Relaxed crystal structures

Rb2NaTmF6 (I4/m), relaxed in r2SCAN:
{"group": "I4/m", "cell": {"a": 6.187, "c": 8.763}, "sites": [["Rb", "4d", 0, 0.5, 0.25], ["Na", "2a", 0, 0, 0], ["Tm", "2b", 0, 0, 0.5], ["F", "4e", 0, 0, 0.2581], ["F", "8h", 0.2461, 0.27, 0]]}

Rb2CaCdF6 (I4/m), relaxed in r2SCAN:
{"group": "I4/m", "cell": {"a": 6.232, "c": 8.906}, "sites": [["Rb", "4d", 0, 0.5, 0.25], ["Ca", "2a", 0, 0, 0], ["Cd", "2b", 0, 0, 0.5], ["F", "4e", 0, 0, 0.2502], ["F", "8h", 0.2174, 0.2835, 0]]}

Rb2LiInF6 (Fm-3m), relaxed in r2SCAN:
{"group": "Fm-3m", "cell": {"a": 8.38}, "sites": [["Rb", "8c", 0.25, 0.25, 0.25], ["Li", "4b", 0.5, 0.5, 0.5], ["In", "4a", 0, 0, 0], ["F", "24e", 0.2488, 0, 0]]}

Rb2MgZnF6 (P4/mmm), relaxed in r2SCAN:
{"group": "P4/mmm", "cell": {"a": 4.084, "c": 8.171}, "sites": [["Rb", "2h", 0.5, 0.5, 0.2495], ["Zn", "1a", 0, 0, 0], ["Mg", "1b", 0, 0, 0.5], ["F", "2f", 0, 0.5, 0], ["F", "2e", 0, 0.5, 0.5], ["F", "2g", 0, 0, 0.2531]]}

Rb2MgCdF6 (P4/mmm), relaxed in r2SCAN:
{"group": "P4/mmm", "cell": {"a": 5.962, "c": 4.282}, "sites": [["Rb", "2e", 0, 0.5, 0.5], ["Cd", "1a", 0, 0, 0], ["Mg", "1c", 0.5, 0.5, 0], ["F", "4j", 0.2652, 0.2652, 0], ["F", "1b", 0, 0, 0.5], ["F", "1d", 0.5, 0.5, 0.5]]}

Rb2CaMgF6 (P4/mbm), relaxed in r2SCAN:
{"group": "P4/mbm", "cell": {"a": 6.01, "c": 8.53}, "sites": [["Rb", "4f", 0, 0.5, 0.268], ["Ca", "2a", 0, 0, 0], ["Mg", "2b", 0, 0, 0.5], ["F", "4e", 0, 0, 0.2703], ["F", "4g", 0.1943, 0.6943, 0], ["F", "4h", 0.2508, 0.7508, 0.5]]}

Rb2CaCdF6 (P4/mbm), relaxed in r2SCAN:
{"group": "P4/mbm", "cell": {"a": 6.238, "c": 8.894}, "sites": [["Rb", "4f", 0, 0.5, 0.2562], ["Ca", "2a", 0, 0, 0], ["Cd", "2b", 0, 0, 0.5], ["F", "4e", 0, 0, 0.2515], ["F", "4g", 0.2096, 0.7096, 0], ["F", "4h", 0.273, 0.773, 0.5]]}

Rb2CaCdF6 (P4/mcc), relaxed in r2SCAN:
{"group": "P4/mcc", "cell": {"a": 6.229, "c": 8.916}, "sites": [["Rb", "4f", 0, 0.5, 0.25], ["Cd", "2b", 0, 0, 0], ["Ca", "2d", 0.5, 0.5, 0], ["F", "8m", 0.2161, 0.2826, 0], ["F", "2a", 0, 0, 0.25], ["F", "2c", 0.5, 0.5, 0.25]]}

Rb2CaCdF6 (P4/nbm), relaxed in r2SCAN:
{"group": "P4/nbm", "origin": 1, "cell": {"a": 6.235, "c": 17.8}, "sites": [["Rb", "2c", 0, 0.5, 0], ["Rb", "2d", 0, 0.5, 0.5], ["Rb", "4h", 0, 0.5, 0.2459], ["Cd", "4g", 0, 0, 0.1243], ["Ca", "4g", 0, 0, 0.3743], ["F", "2a", 0, 0, 0], ["F", "2b", 0, 0, 0.5], ["F", "4g", 0, 0, 0.2485], ["F", "8m", 0.2763, 0.7763, 0.1239], ["F", "8m", 0.2108, 0.7108, 0.3739]]}

Rb2CaCdF6 (Pmc21), relaxed in r2SCAN:
{"group": "Pmc2_1", "cell": {"a": 4.456, "b": 12.472, "c": 6.232}, "sites": [["Rb", "2b", 0.5, 0.1213, 0.5], ["Rb", "2b", 0.5, 0.3707, 0.0057], ["Cd", "2a", 0, 0.125, 0.0024], ["Ca", "2a", 0, 0.375, 0.5026], ["F", "2b", 0.5, 0.1236, 0.002], ["F", "2b", 0.5, 0.3734, 0.503], ["F", "2a", 0, 0.234, 0.2815], ["F", "2a", 0, 0.0145, 0.7236], ["F", "2a", 0, 0.2644, 0.7844], ["F", "2a", 0, 0.4833, 0.2189]]}
